Relaxed crystal structures

Ca2YAl3Hf2O12 (I41/acd), relaxed in r2SCAN:
{"group": "I4_1/acd", "origin": 2, "cell": {"a": 12.461, "c": 12.416}, "sites": [["Ca", "16e", 0.1278, 0, 0.25], ["Y", "8b", 0, 0.25, 0.125], ["Hf", "16c", 0, 0, 0], ["Al", "16e", 0.3759, 0, 0.25], ["Al", "8a", 0, 0.25, 0.375], ["O", "32g", 0.9671, 0.0563, 0.1548], ["O", "32g", 0.1536, 0.9641, 0.0522], ["O", "32g", 0.0499, 0.156, 0.9691]]}

CaHfO3 (R-3), relaxed in LDA:
{"group": "R-3", "cell": {"a": 5.473, "c": 14.916}, "sites": [["Ca", "6c", 0, 0, 0.3618], ["Hf", "6c", 0, 0, 0.1498], ["O", "18f", 0.3112, 0.0363, 0.2441]]}

CaCdHf2O6 (R-3), relaxed in r2SCAN:
{"group": "R-3", "cell": {"a": 5.531, "c": 30.138}, "sites": [["Ca", "6c", 0, 0, 0.3182], ["Cd", "6c", 0, 0, 0.1813], ["Hf", "6c", 0, 0, 0.0757], ["Hf", "6c", 0, 0, 0.4252], ["O", "18f", 0.6458, 0.7064, 0.0451], ["O", "18f", 0.687, 0.9715, 0.1217]]}

CaZnHf2O6 (R-3), relaxed in r2SCAN:
{"group": "R-3", "cell": {"a": 5.446, "c": 29.191}, "sites": [["Ca", "6c", 0, 0, 0.3179], ["Zn", "6c", 0, 0, 0.1819], ["Hf", "6c", 0, 0, 0.0786], ["Hf", "6c", 0, 0, 0.4293], ["O", "18f", 0.644, 0.7069, 0.0469], ["O", "18f", 0.6899, 0.9957, 0.1255]]}

CaMgHf2O6 (R-3), relaxed in r2SCAN:
{"group": "R-3", "cell": {"a": 5.428, "c": 29.358}, "sites": [["Ca", "6c", 0, 0, 0.3185], ["Mg", "6c", 0, 0, 0.1782], ["Hf", "6c", 0, 0, 0.0777], ["Hf", "6c", 0, 0, 0.4299], ["O", "18f", 0.6428, 0.7046, 0.0469], ["O", "18f", 0.6928, 0.9929, 0.1259]]}

Ca2Al2Hf2O9 (Pbcn), relaxed in r2SCAN:
{"group": "Pbcn", "cell": {"a": 9.074, "b": 5.53, "c": 14.904}, "sites": [["Ca", "8d", 0.0643, 0.6392, 0.1442], ["Hf", "8d", 0.1537, 0.1414, 0.3326], ["Al", "8d", 0.3414, 0.3072, 0.528], ["O", "4c", 0, -0.0183, 0.25], ["O", "8d", 0.3364, 0.3109, 0.4095], ["O", "8d", 0.0125, 0.2683, 0.4266], ["O", "8d", 0.1645, 0.4692, 0.2724], ["O", "8d", 0.2279, 0.0772, 0.5723]]}

CaCdHf2O6 (P21/m), relaxed in r2SCAN:
{"group": "P2_1/m", "cell": {"a": 5.681, "b": 7.993, "c": 5.538, "beta": 89.68}, "sites": [["Ca", "2e", 0.0501, 0.25, 0.9898], ["Cd", "2e", 0.5399, 0.25, 0.5057], ["Hf", "2c", 0, 0, 0.5], ["Hf", "2b", 0.5, 0, 0], ["O", "2e", 0.4707, 0.25, 0.1068], ["O", "2e", 0.9422, 0.25, 0.4032], ["O", "4f", 0.302, 0.0644, 0.6957], ["O", "4f", 0.8107, 0.0428, 0.8139]]}

CaCdHf2O6 (R3), relaxed in r2SCAN:
{"group": "R3", "cell": {"a": 5.587, "c": 14.297}, "sites": [["Ca", "3a", 0, 0, 0.284], ["Cd", "3a", 0, 0, 0.7818], ["Hf", "3a", 0, 0, 0.0086], ["Hf", "3a", 0, 0, 0.5104], ["O", "9b", 0.0672, 0.3473, 0.0808], ["O", "9b", 0.6552, 0.9254, 0.5822]]}
